Relaxed surfaces of NaZnP (P4/nmm)

Miller indices refer to the conventional cell with roughly a = 4.0 Å, c = 6.9 Å. A slab's termination, or an adsorbate's site, needn't be the most stable one. Unless it was free, the lattice is the bulk crystal's, which may come from another functional.

A (001) slab (4 Na, 4 P and 4 Zn atoms), relaxed in r2SCAN:
12
Lattice="4.0304 0 0 0 4.0304 0 0 0 26.5603" pbc="T T F"
Na 3.023 3.023 7.477
P 1.008 1.008 8.388
Zn 3.023 1.008 9.856
Zn 1.008 3.023 9.856
P 3.023 3.023 11.304
Na 1.008 1.008 12.286
Na 3.023 3.023 14.274
P 1.008 1.008 15.256
Zn 3.023 1.008 16.705
Zn 1.008 3.023 16.705
P 3.023 3.023 18.173
Na 1.008 1.008 19.083
